Relaxed structures from a DFT study of interstitial O near the interface of HfO2/SiO2 on Si(001)

They can include metastable forms and reference structures, such as a clean host or a free molecule. Learned potentials proposed many of the starting structures, and made any amorphous part.

A periodic cell (H4Hf33O131Si122, charge -2), relaxed in r2SCAN:
290
Lattice="10.8885 0 0 0 10.8885 0 1.0762 -0.3654 37.9438" pbc="T T T"
O 2.837 2.752 0.158
O 8.293 8.141 0.19
Si 9.455 9.279 0.232
Si 4.028 3.865 0.276
Si 1.58 1.746 0.417
Si 1.991 7.054 0.351
Si 4.082 9.406 0.411
Si 7.186 6.987 0.473
Si 7.501 1.808 0.552
Si 9.166 3.595 0.596
Si 0.225 8.154 1.523
Si 2.808 0.067 1.615
Si 5.662 2.789 1.643
Si 8.476 0.032 1.697
Si 3.015 5.478 1.707
Si 5.614 8.209 1.727
Si 0.082 2.779 1.848
Si 8.286 5.402 1.786
Si 4.25 1.398 2.973
Si 9.759 6.815 2.987
Si 1.5 9.545 2.989
Si 7.013 9.593 3.031
Si 6.901 4.123 3.149
Si 1.539 4.18 3.061
Si 4.316 6.826 3.119
Si 9.756 1.314 3.189
Si 5.604 0.044 4.377
Si 8.318 2.727 4.437
Si 2.9 2.759 4.371
Si 0.186 5.51 4.433
Si 2.882 8.209 4.381
Si 8.375 8.187 4.362
Si 0.227 -0.035 4.488
Si 5.614 5.487 4.527
Si 1.572 1.395 5.785
Si 6.943 1.388 5.782
Si 4.215 4.107 5.8
Si 9.699 4.117 5.772
Si 1.532 6.87 5.781
Si 7.023 6.86 5.8
Si 9.698 9.521 5.795
Si 4.251 9.567 5.76
Si 8.322 0.023 7.115
Si 5.593 2.755 7.143
Si 11.063 2.751 7.131
Si 2.868 5.494 7.136
Si 5.623 8.214 7.137
Si 2.914 0.042 7.161
Si 8.354 5.474 7.164
Si 11.054 8.182 7.166
Si 4.262 1.411 8.534
Si 9.672 1.39 8.482
Si 1.511 4.143 8.498
Si 6.957 4.108 8.503
Si 4.25 6.834 8.492
Si 9.697 6.836 8.545
Si 1.525 9.558 8.504
Si 6.981 9.579 8.507
Si 11.007 0.009 9.839
Si 5.648 0.061 9.875
Si 8.301 2.734 9.866
Si 2.891 2.811 9.853
Si 5.602 5.473 9.866
Si 11.038 5.463 9.899
Si 2.902 8.203 9.859
Si 8.319 8.213 9.886
Si 1.484 1.42 11.103
Si 9.62 4.112 11.229
Si 1.526 6.848 11.221
Si 6.94 6.85 11.227
Si 4.301 9.569 11.194
Si 6.979 1.39 11.309
Si 4.264 4.133 11.277
Si 9.649 9.579 11.284
Si 2.908 0.113 12.4
Si 10.968 2.672 12.493
Si 2.905 5.54 12.604
Si 8.261 5.491 12.604
Si 5.631 8.222 12.628
Si 11.05 8.205 12.584
Si 8.282 0.001 12.739
Si 5.628 2.771 12.673
Si 1.475 4.065 13.721
Si 1.596 9.652 13.747
Si 4.23 1.331 13.92
Si 9.674 6.849 13.941
Si 9.666 1.385 14.04
Si 4.19 6.969 14.021
Si 6.927 4.169 14.073
Si 6.949 9.501 14.18
Si 2.583 2.531 15.062
Si 10.888 5.222 15.079
Si 0.482 0.214 15.188
Si 3.217 8.808 15.206
Si 5.037 10.431 15.248
Si 8.586 3.036 15.345
Si 5.734 5.819 15.34
Si 8.186 7.854 15.504
O 1.521 1.405 15.597
O 9.776 4.147 15.639
O 6.99 6.783 15.761
H 0.813 5.869 16.131
O 3.052 3.336 16.377
H 5.302 -0.013 16.643
O 7.938 2.414 16.648
O 11.155 10.247 16.568
O 4.899 5.59 16.705
O 2.44 8.655 16.664
O 8.859 8.083 16.986
Si 1.242 9.355 17.538
O 6.132 3.572 17.699
Si 2.541 3.398 17.923
O 9.987 5.874 17.915
O 1.032 3.977 17.983
Si 5.136 4.763 18.102
Si 9.769 7.447 18.202
O 11.197 8.218 18.199
Si 7.642 3.015 18.285
O 9.363 3.295 18.32
O 2.678 1.899 18.508
O 3.646 4.33 18.63
Si 10.454 4.428 18.567
O 1.942 10.261 18.676
O 7.284 1.541 18.942
O 5.739 5.694 19.264
Si 2.091 0.774 19.492
O 7.539 4.023 19.654
O 9.054 7.636 19.668
O 0.612 1.308 19.891
O 6.731 10.035 19.952
O 10.671 4.752 20.135
Si 7.52 0.574 20.179
O 9.138 0.321 20.32
Si 6.601 5.027 20.578
O 2.986 0.582 20.818
Si 10.388 1.045 21.004
Si 9.32 7.971 21.247
Hf 6.112 8.702 21.244
O 6.5 6.648 21.308
O 5.415 4.143 21.394
O 10.486 8.986 21.452
O 7.131 1.172 21.634
O 3.324 5.718 21.665
Hf 9.808 4.46 21.815
O 7.846 4.825 21.798
O 10.051 2.419 21.875
O 4.232 8.204 21.904
O 7.964 8.533 22.045
O 2.975 3.131 22.143
O 1.632 7.686 22.104
Si 4.039 4.345 22.154
O 9.583 6.634 22.198
O 11.022 0.274 22.297
Si 3.086 7.148 22.346
O 5.482 10.22 22.543
Hf 3.227 1.032 22.729
Hf 0.768 9.233 23.049
O 11.377 4.789 23.098
Hf 7.61 6.448 23.131
O 2.646 9.96 23.233
Hf 6.641 0.793 23.495
O 4.978 1.921 23.555
O 1.655 1.811 23.652
O 3.951 4.562 23.837
Hf 10.493 1.532 23.908
O 5.919 7.516 23.949
O 8.472 1.893 24.015
O 6.532 4.935 23.967
O 3.376 7.17 24.031
Hf 4.521 9.125 24.042
Hf 1.934 3.822 24.119
O 8.991 4.736 24.052
Hf 10.46 6.051 24.641
O 11.508 7.86 24.606
O 8.703 7.343 24.729
O 10.728 10.608 24.714
O 6.248 10.094 24.882
O 3.742 0.345 25.043
Hf 7.598 3.547 25.023
Hf 5.102 5.914 24.999
O 11.087 3.032 25.227
O 1.414 5.483 25.401
O 6.628 1.629 25.534
Hf 4.596 2.195 25.668
O 2.768 3.006 25.869
O 5.639 3.975 26.044
Hf 2.185 7.31 25.958
O 3.752 8.755 25.971
O 6.683 6.308 26.391
O 3.776 6.008 26.503
O 8.658 9.74 26.462
O 9.865 6.02 26.566
Hf 6.895 -0.246 26.709
Hf 8.341 7.543 26.691
Hf 10.573 10.407 26.745
O 1.327 9.117 26.842
Hf 3.083 10.468 26.842
O 1.505 0.768 26.863
O 8.047 3.749 26.932
O 9.962 1.44 27.021
Hf 0.988 2.708 27.102
O 4.713 0.922 27.347
O 6.511 8.861 27.559
Hf 6.533 4.898 27.899
O 1.941 6.882 28.04
O 10.018 7.955 27.988
O 7.3 1.118 28.188
O 10.439 3.903 28.183
O 2.278 3.785 28.294
Hf 8.922 2.485 28.361
Hf 3.409 5.477 28.471
O 8.089 6.132 28.535
O 4.915 3.704 28.565
Hf 10.017 5.864 28.678
O 2.834 9.686 28.831
O 5.24 6.411 28.86
Hf 0.873 8.51 28.935
O 10.666 10.335 28.857
Hf 5.617 1.857 29.188
O 0.955 1.869 29.368
O 7.328 3.434 29.407
Hf 5.785 8.349 29.361
O 5.418 10.501 29.685
O 3.742 1.499 29.907
O 11.085 6.952 30.102
Hf 2.392 2.983 30.169
O 9.306 1.857 30.274
O 2.874 5.142 30.366
O 7.401 8.216 30.351
Hf 3.596 10.355 30.499
Hf 10.929 0.486 30.561
O 9.569 4.626 30.748
O 4.432 8.478 30.899
O 0.993 9.36 30.863
O 5.891 2.462 31.251
Hf 7.961 3.227 31.368
O 1.968 0.844 31.618
O 1.098 3.671 31.669
Si 7.738 8.406 31.915
O 3.556 3.405 32.036
Si 10.615 4.486 31.955
O 7.098 4.911 32.07
Hf 11.192 7.863 32.087
O 9.198 7.847 32.186
O 9.919 0.068 32.274
O 2.417 7.218 32.258
O 7.49 9.949 32.317
Hf 2.541 5.187 32.43
Si 4.86 2.6 32.503
O 7.864 1.71 32.646
O 11.265 5.812 32.602
O 6.537 7.583 32.742
O 3.248 9.841 32.724
Si 8.449 0.24 32.913
O 4.266 1.144 32.934
O 4.751 5.945 32.932
Hf 4.084 7.958 32.931
Si 2.767 0.474 32.999
O 9.807 3.592 33.086
Si 6.4 5.933 33.068
O 5.452 3.326 33.849
O 11.214 8.707 33.906
O 1.935 0.776 34.322
O 2.454 5.197 34.41
O 8.293 0.063 34.547
O 7.202 5.83 34.495
Si 10.004 3.443 34.732
O 3.444 7.617 34.813
O 11.524 2.888 35.099
O 9.272 7.463 35.237
O 8.811 2.514 35.273
O 9.649 4.912 35.302
Si 10.773 8.134 35.332
Si 1.967 1.953 35.442
O 3.498 2.534 35.352
Si 5.124 2.797 35.364
Si 2.462 6.457 35.415
Si 7.829 1.244 35.542
O 6.215 1.574 35.516
Si 8.494 6.06 35.458
O 11.843 6.988 35.729
O 5.442 3.798 36.621
O 10.804 9.22 36.584
O 1.861 1.264 36.912
O 2.877 5.889 36.894
O 7.856 6.008 36.959
O 8.153 0.784 37.054
H 5.803 9.62 37.147
H 10.741 3.659 37.219
O 4.072 7.91 37.882

A periodic cell (H4Hf33O131Si122, charge -2), relaxed in r2SCAN:
290
Lattice="10.8885 0 0 0 10.8885 0 1.0762 -0.3654 37.9438" pbc="T T T"
O 2.883 2.72 0.12
O 8.346 8.102 0.169
Si 9.49 9.259 0.249
Si 4.062 3.846 0.278
Si 1.622 1.725 0.414
Si 2.033 7.042 0.364
Si 4.134 9.379 0.412
Si 7.228 6.964 0.487
Si 7.538 1.789 0.56
Si 9.211 3.569 0.598
Si 0.272 8.14 1.532
Si 2.857 0.043 1.608
Si 5.703 2.773 1.646
Si 8.514 0.01 1.704
Si 3.058 5.456 1.71
Si 5.664 8.188 1.738
Si 0.133 2.758 1.849
Si 8.338 5.378 1.787
Si 4.302 1.37 2.974
Si 9.815 6.787 2.993
Si 1.559 9.522 2.994
Si 7.066 9.566 3.044
Si 1.593 4.151 3.068
Si 4.372 6.795 3.124
Si 9.814 1.285 3.189
Si 6.957 4.096 3.153
Si 5.661 0.02 4.384
Si 2.959 2.731 4.378
Si 8.38 2.698 4.438
Si 0.247 5.483 4.439
Si 2.943 8.181 4.386
Si 8.435 8.159 4.37
Si 5.676 5.457 4.532
Si 0.287 10.828 4.492
Si 1.638 1.363 5.792
Si 7.012 1.358 5.785
Si 4.283 4.073 5.806
Si 9.766 4.082 5.775
Si 1.599 6.839 5.787
Si 7.088 6.828 5.806
Si 4.315 9.535 5.766
Si 9.765 9.491 5.8
Si 8.392 -0.008 7.121
Si 0.243 2.717 7.138
Si 5.667 2.72 7.148
Si 2.942 5.464 7.141
Si 5.691 8.183 7.144
Si 2.983 0.01 7.168
Si 8.427 5.443 7.165
Si 0.236 8.152 7.173
Si 9.748 1.349 8.493
Si 4.344 1.369 8.541
Si 1.592 4.105 8.497
Si 7.037 4.075 8.502
Si 4.324 6.802 8.506
Si 9.772 6.8 8.549
Si 1.599 9.524 8.513
Si 7.057 9.541 8.511
Si 5.727 0.014 9.889
Si 11.088 -0.032 9.856
Si 8.379 2.7 9.867
Si 2.977 2.773 9.852
Si 5.691 5.44 9.868
Si 11.127 5.429 9.895
Si 2.977 8.175 9.876
Si 8.399 8.179 9.89
Si 1.574 1.388 11.107
Si 9.727 4.065 11.216
Si 1.609 6.808 11.234
Si 7.026 6.815 11.237
Si 4.384 9.525 11.226
Si 7.071 1.341 11.307
Si 4.36 4.093 11.271
Si 9.727 9.533 11.302
Si 2.989 0.084 12.421
Si 11.045 2.616 12.499
Si 8.373 5.445 12.578
Si 3.02 5.511 12.599
Si 11.123 8.148 12.611
Si 8.409 0.005 12.748
Si 5.721 2.725 12.664
Si 5.709 8.163 12.665
Si 1.581 4.036 13.675
Si 1.66 9.622 13.757
Si 4.313 1.315 13.949
Si 7.067 4.112 14.021
Si 9.752 6.766 13.981
Si 9.689 1.461 14.08
Si 4.285 6.886 14.091
Si 7.047 9.495 14.151
Si 0.509 0.222 15.147
Si 2.637 2.516 15.073
Si 11.043 5.156 15.098
Si 3.287 8.769 15.204
Si 5.122 10.386 15.24
Si 5.898 5.695 15.343
Si 8.232 7.836 15.473
O 1.602 1.364 15.591
Si 8.607 3.222 15.604
O 10.124 3.951 15.709
O 6.979 6.847 15.768
H 0.973 5.854 16.123
O 3.022 3.34 16.42
O 11.203 10.248 16.548
H 5.386 -0.078 16.645
O 8.306 1.914 16.604
O 5.154 5.253 16.718
O 2.497 8.645 16.676
O 7.855 4.187 16.783
O 8.905 8.092 16.963
Si 1.285 9.363 17.506
Si 7.794 2.855 17.908
Si 2.548 3.411 17.966
O 10.055 5.911 17.977
O 1.025 3.955 18.105
Si 5.265 4.507 18.141
O 6.126 3.166 18.189
Si 9.802 7.489 18.178
O 11.228 8.257 18.223
O 2.68 1.92 18.577
O 9.231 3.435 18.733
O 3.714 4.309 18.662
Si 10.46 4.483 18.659
O 1.984 10.257 18.673
O 7.618 1.552 18.984
O 5.985 5.495 19.244
Si 2.063 0.762 19.486
O 9.039 7.723 19.638
O 11.439 1.245 19.861
O 6.671 10.117 19.989
Si 7.551 0.614 20.221
O 10.777 4.86 20.223
O 9.108 0.208 20.578
Si 6.363 5.176 20.771
O 2.919 0.588 20.856
Si 10.397 1.022 21.042
O 7.811 4.611 21.207
Si 9.221 7.985 21.221
Hf 6.012 8.813 21.259
O 5.269 4.149 21.434
O 6.318 6.661 21.47
O 7.047 1.253 21.637
O 10.359 8.972 21.623
O 3.25 5.77 21.667
Hf 9.747 4.465 21.76
O 10.064 2.417 21.898
O 4.157 8.252 21.922
O 7.847 8.527 22.023
O 9.378 6.591 22.113
O 2.822 3.158 22.162
Si 3.876 4.368 22.177
O 1.557 7.715 22.152
O 11.117 0.304 22.325
Si 3.018 7.195 22.37
O 5.419 10.266 22.561
Hf 3.126 1.041 22.75
O 11.284 4.807 23.141
Hf 0.706 9.256 23.119
Hf 7.567 6.574 23.248
O 2.605 9.968 23.295
Hf 6.572 0.859 23.489
O 4.879 1.95 23.565
O 1.607 1.826 23.761
O 3.837 4.593 23.846
O 6.454 4.976 23.834
Hf 10.445 1.557 23.922
O 8.416 1.973 24.008
O 8.854 4.849 23.954
O 5.882 7.579 24.036
O 3.337 7.199 24.05
Hf 4.462 9.176 24.095
Hf 1.843 3.839 24.166
Hf 10.412 6.048 24.68
O 8.682 7.424 24.749
O 11.448 7.848 24.657
O 10.637 10.62 24.723
O 6.222 10.139 24.876
Hf 7.515 3.599 25.002
Hf 5.039 5.918 24.981
O 3.721 0.341 25.079
O 10.995 3.07 25.259
O 1.358 5.493 25.449
O 6.571 1.672 25.529
Hf 4.534 2.2 25.691
O 2.714 3.026 25.908
O 5.589 4.01 25.959
Hf 2.147 7.321 25.988
O 3.714 8.769 26.014
O 6.677 6.284 26.343
O 3.744 6.017 26.504
O 8.61 9.763 26.497
O 9.777 6.006 26.576
Hf 6.834 -0.233 26.718
Hf 8.292 7.576 26.735
Hf 10.528 10.422 26.765
O 1.459 0.776 26.856
O 7.993 3.757 26.907
O 1.284 9.126 26.861
Hf 3.034 10.475 26.885
O 9.926 1.449 27.041
Hf 0.94 2.716 27.137
O 4.687 0.915 27.357
O 6.485 8.845 27.549
Hf 6.5 4.912 27.884
O 9.976 7.946 27.996
O 1.929 6.902 28.06
O 7.263 1.135 28.179
O 10.388 3.918 28.191
O 2.228 3.802 28.319
Hf 8.874 2.499 28.365
O 4.891 3.689 28.49
Hf 3.374 5.48 28.482
O 8.026 6.163 28.541
Hf 9.957 5.865 28.712
O 5.215 6.406 28.845
O 2.781 9.708 28.86
O 10.619 10.334 28.866
Hf 0.831 8.514 28.959
Hf 5.59 1.875 29.188
O 0.925 1.871 29.357
O 7.293 3.463 29.402
Hf 5.763 8.342 29.37
O 5.403 10.497 29.669
O 3.721 1.507 29.899
O 11.055 6.944 30.102
Hf 2.36 2.979 30.189
O 9.274 1.874 30.265
O 2.895 5.126 30.378
O 7.377 8.213 30.358
Hf 3.594 10.363 30.514
Hf 10.897 0.491 30.57
O 9.537 4.651 30.742
O 4.41 8.477 30.889
O 0.931 9.361 30.875
O 5.853 2.491 31.237
Hf 7.927 3.24 31.379
O 1.942 0.85 31.609
O 1.062 3.685 31.655
Si 7.711 8.408 31.925
Si 10.579 4.497 31.954
O 3.511 3.387 32.062
O 7.077 4.924 32.072
Hf 11.166 7.866 32.119
O 9.173 7.849 32.189
O 9.885 0.088 32.27
O 2.396 7.213 32.252
O 7.463 9.954 32.308
Hf 2.514 5.184 32.449
Si 4.834 2.597 32.508
O 7.818 1.709 32.627
O 11.237 5.814 32.611
O 6.509 7.589 32.75
O 3.213 9.835 32.703
Si 8.414 0.247 32.915
O 4.255 1.119 32.89
O 4.732 5.944 32.94
Hf 4.059 7.952 32.944
Si 2.744 0.472 32.993
O 9.774 3.588 33.07
Si 6.382 5.937 33.087
O 5.446 3.31 33.843
O 11.198 8.713 33.916
O 1.927 0.773 34.318
O 2.445 5.2 34.414
O 8.27 0.064 34.54
O 7.193 5.835 34.501
Si 9.992 3.436 34.728
O 3.421 7.62 34.807
O 11.517 2.879 35.07
O 9.264 7.462 35.23
O 3.493 2.535 35.324
O 8.795 2.507 35.254
O 9.643 4.91 35.28
Si 1.964 1.95 35.445
Si 5.121 2.792 35.372
Si 2.451 6.454 35.434
Si 10.761 8.134 35.351
O 6.207 1.563 35.515
Si 8.49 6.057 35.47
Si 7.821 1.237 35.557
O 11.829 6.976 35.717
O 5.454 3.8 36.611
O 10.819 9.218 36.59
O 1.878 1.26 36.907
O 2.882 5.889 36.897
O 7.871 5.993 36.968
O 8.171 0.775 37.053
H 5.859 9.584 37.143
H 10.768 3.621 37.209
O 4.131 7.877 37.867

A periodic cell (H4Hf33O131Si122), relaxed in r2SCAN:
290
Lattice="10.8885 0 0 0 10.8885 0 1.0762 -0.3654 37.9438" pbc="T T T"
O 2.858 2.727 0.127
O 8.321 8.11 0.183
Si 9.465 9.265 0.25
Si 4.037 3.852 0.273
Si 1.594 1.732 0.403
Si 2.006 7.045 0.36
Si 4.105 9.384 0.406
Si 7.203 6.969 0.482
Si 7.514 1.796 0.552
Si 9.185 3.577 0.592
Si 0.244 8.143 1.53
Si 2.827 0.049 1.601
Si 5.677 2.776 1.64
Si 8.486 0.017 1.701
Si 3.03 5.46 1.707
Si 5.635 8.192 1.732
Si 0.104 2.762 1.842
Si 8.309 5.382 1.785
Si 4.273 1.373 2.965
Si 9.786 6.791 2.987
Si 1.531 9.527 2.988
Si 7.036 9.57 3.036
Si 6.928 4.098 3.148
Si 1.563 4.155 3.061
Si 4.343 6.8 3.118
Si 9.785 1.291 3.182
Si 5.63 0.022 4.375
Si 2.931 2.733 4.368
Si 8.35 2.7 4.432
Si 0.215 5.486 4.433
Si 2.913 8.184 4.378
Si 8.404 8.163 4.36
Si 5.645 5.462 4.525
Si 0.257 10.832 4.484
Si 1.607 1.367 5.781
Si 6.982 1.357 5.777
Si 4.253 4.075 5.797
Si 9.732 4.086 5.769
Si 1.569 6.841 5.778
Si 7.058 6.832 5.797
Si 4.285 9.537 5.757
Si 9.735 9.494 5.789
Si 8.361 -0.011 7.113
Si 0.213 2.722 7.127
Si 5.641 2.726 7.136
Si 2.908 5.463 7.131
Si 5.66 8.184 7.134
Si 2.951 0.012 7.156
Si 8.391 5.444 7.16
Si 0.203 8.155 7.161
Si 4.316 1.374 8.519
Si 9.716 1.356 8.475
Si 1.557 4.109 8.493
Si 7 4.079 8.503
Si 4.294 6.798 8.489
Si 9.743 6.8 8.537
Si 1.567 9.524 8.499
Si 7.027 9.536 8.506
Si 11.053 -0.024 9.833
Si 2.955 2.778 9.833
Si 5.694 0.019 9.867
Si 8.357 2.708 9.858
Si 5.643 5.438 9.871
Si 11.093 5.437 9.893
Si 2.944 8.164 9.852
Si 8.363 8.16 9.884
Si 1.564 1.378 11.075
Si 9.688 4.081 11.222
Si 1.58 6.812 11.23
Si 6.991 6.795 11.243
Si 4.348 9.519 11.183
Si 7.029 1.36 11.282
Si 4.303 4.099 11.282
Si 9.704 9.524 11.267
Si 2.957 0.059 12.389
Si 11.092 2.667 12.455
Si 8.33 5.438 12.621
Si 2.948 5.503 12.631
Si 5.668 8.175 12.626
Si 11.102 8.164 12.592
Si 8.332 -0.039 12.686
Si 5.67 2.721 12.655
Si 1.531 4.044 13.794
Si 1.662 9.601 13.759
Si 4.274 1.283 13.899
Si 9.812 1.311 13.908
Si 9.732 6.815 13.963
Si 6.98 4.086 14.075
Si 4.241 6.92 14.054
Si 6.981 9.496 14.132
Si 2.67 2.485 15.086
Si 10.899 5.171 15.143
Si 0.569 0.188 15.185
Si 8.719 2.902 15.184
Si 3.263 8.765 15.24
Si 5.08 10.396 15.241
Si 5.835 5.784 15.33
Si 8.212 7.893 15.438
O 1.594 1.381 15.637
O 9.749 4.092 15.672
O 7.063 6.777 15.74
H 0.764 5.789 16.255
O 3.257 3.214 16.422
O 8.316 2.016 16.517
H 5.367 -0.038 16.633
O 11.193 10.251 16.582
O 2.466 8.636 16.704
O 5.12 5.515 16.784
O 8.813 8.245 16.938
O 6.446 3.443 17.473
Si 1.245 9.325 17.549
O 11.345 3.752 17.82
Si 7.743 2.598 17.91
O 9.712 5.979 17.928
Si 2.924 3.262 17.999
Si 5.492 4.597 18.05
Si 9.654 7.584 18.167
O 11.152 8.198 18.178
O 1.702 4.31 18.37
O 2.749 1.769 18.537
O 8.873 3.533 18.586
Si 10.117 4.563 18.606
O 4.157 3.999 18.724
O 1.903 10.186 18.754
O 7.23 1.486 18.938
O 6.281 5.365 19.23
Si 2.071 0.707 19.54
O 8.931 7.835 19.624
O 0.598 1.301 19.895
O 6.664 10.057 20.004
O 10.563 4.833 20.118
Si 7.485 0.565 20.238
O 9.106 0.383 20.341
Si 6.438 5.16 20.827
O 2.933 0.558 20.893
Si 10.381 1.087 21.028
Si 9.185 8.043 21.215
O 7.837 4.543 21.306
Hf 5.986 8.805 21.339
O 5.272 4.188 21.419
O 6.367 6.676 21.433
O 10.363 9.007 21.543
O 7.065 1.215 21.646
O 3.235 5.779 21.658
Hf 9.773 4.513 21.841
O 10.062 2.475 21.882
O 4.12 8.255 21.873
O 9.347 6.632 22.062
O 7.851 8.588 22.078
O 2.862 3.155 22.169
Si 3.884 4.392 22.184
O 1.524 7.715 22.153
O 10.978 0.307 22.325
Si 2.991 7.206 22.366
O 5.356 10.312 22.582
Hf 3.163 1.047 22.795
O 11.333 4.867 23.139
Hf 0.671 9.261 23.113
Hf 7.597 6.636 23.292
O 2.559 9.975 23.297
Hf 6.575 0.862 23.539
O 4.914 1.989 23.591
O 1.587 1.826 23.718
O 3.844 4.63 23.841
O 6.478 5.031 23.821
Hf 10.432 1.56 23.947
O 8.409 1.998 23.989
O 8.886 4.883 23.955
O 3.334 7.232 24.042
O 5.875 7.631 23.983
Hf 4.424 9.213 24.122
Hf 1.857 3.84 24.174
Hf 10.434 6.056 24.742
O 11.452 7.854 24.658
O 10.635 10.623 24.726
O 8.71 7.452 24.774
O 6.217 10.156 24.889
O 3.718 0.357 25.046
Hf 7.512 3.625 24.995
Hf 5.045 5.953 24.972
O 11.005 3.1 25.245
O 6.591 1.684 25.546
O 1.382 5.499 25.476
Hf 4.553 2.221 25.724
O 2.724 3.026 25.892
O 5.594 4.032 25.919
Hf 2.156 7.338 26.003
O 3.718 8.792 26.029
O 6.684 6.304 26.321
O 3.763 6.043 26.497
O 8.604 9.784 26.511
O 9.788 6.019 26.611
Hf 6.819 -0.23 26.752
O 1.455 0.797 26.839
Hf 8.292 7.603 26.775
Hf 10.521 10.441 26.781
O 7.996 3.778 26.892
O 1.278 9.14 26.862
Hf 3.018 10.494 26.899
O 9.922 1.475 27.021
Hf 0.935 2.736 27.15
O 4.694 0.899 27.345
O 6.496 8.833 27.556
Hf 6.504 4.93 27.877
O 9.967 7.964 28.02
O 1.949 6.927 28.065
O 7.267 1.147 28.187
O 10.386 3.933 28.195
O 2.239 3.808 28.309
Hf 8.873 2.514 28.369
O 4.904 3.675 28.434
Hf 3.375 5.49 28.482
O 8.015 6.189 28.538
Hf 9.947 5.873 28.75
O 5.22 6.401 28.842
O 2.768 9.743 28.86
O 10.617 10.355 28.863
Hf 0.829 8.529 28.97
Hf 5.597 1.892 29.199
O 0.921 1.886 29.337
O 7.295 3.487 29.394
Hf 5.762 8.34 29.383
O 5.408 10.502 29.656
O 3.725 1.524 29.887
O 11.068 6.951 30.107
Hf 2.353 2.987 30.191
O 9.275 1.899 30.263
O 2.905 5.126 30.37
O 7.375 8.212 30.365
Hf 3.604 10.38 30.514
Hf 10.896 0.508 30.576
O 9.532 4.683 30.735
O 4.4 8.486 30.881
O 0.912 9.378 30.877
O 5.846 2.518 31.23
Hf 7.923 3.261 31.386
O 1.939 0.874 31.595
O 1.05 3.705 31.643
Si 7.706 8.416 31.933
Si 10.572 4.52 31.952
O 3.498 3.395 32.062
O 7.067 4.942 32.069
Hf 11.16 7.883 32.133
O 2.39 7.227 32.248
O 9.168 7.856 32.194
O 9.876 0.108 32.266
O 7.458 9.966 32.3
Si 4.826 2.611 32.505
Hf 2.51 5.199 32.45
O 7.803 1.721 32.617
O 11.231 5.83 32.615
O 3.2 9.85 32.689
O 6.497 7.604 32.754
Si 8.403 0.26 32.911
O 4.253 1.127 32.871
O 4.718 5.957 32.935
Si 2.738 0.488 32.983
Hf 4.049 7.967 32.952
O 9.756 3.605 33.056
Si 6.368 5.95 33.087
O 5.434 3.323 33.84
O 11.187 8.73 33.925
O 1.916 0.789 34.304
O 2.432 5.208 34.411
O 8.257 0.077 34.534
O 7.176 5.844 34.501
Si 9.975 3.448 34.718
O 3.406 7.627 34.808
O 11.5 2.892 35.06
O 8.779 2.52 35.245
O 9.247 7.474 35.234
O 3.479 2.546 35.32
O 9.63 4.922 35.272
Si 1.947 1.964 35.434
Si 5.106 2.803 35.368
Si 2.434 6.461 35.432
Si 10.745 8.144 35.355
Si 7.805 1.25 35.549
O 6.191 1.575 35.512
Si 8.476 6.066 35.465
O 11.814 6.986 35.72
O 5.434 3.808 36.612
O 10.799 9.226 36.597
O 1.855 1.273 36.898
O 2.861 5.891 36.895
O 8.154 0.787 37.047
O 7.856 5.995 36.966
H 5.833 9.591 37.14
H 10.746 3.636 37.206
O 4.101 7.883 37.871
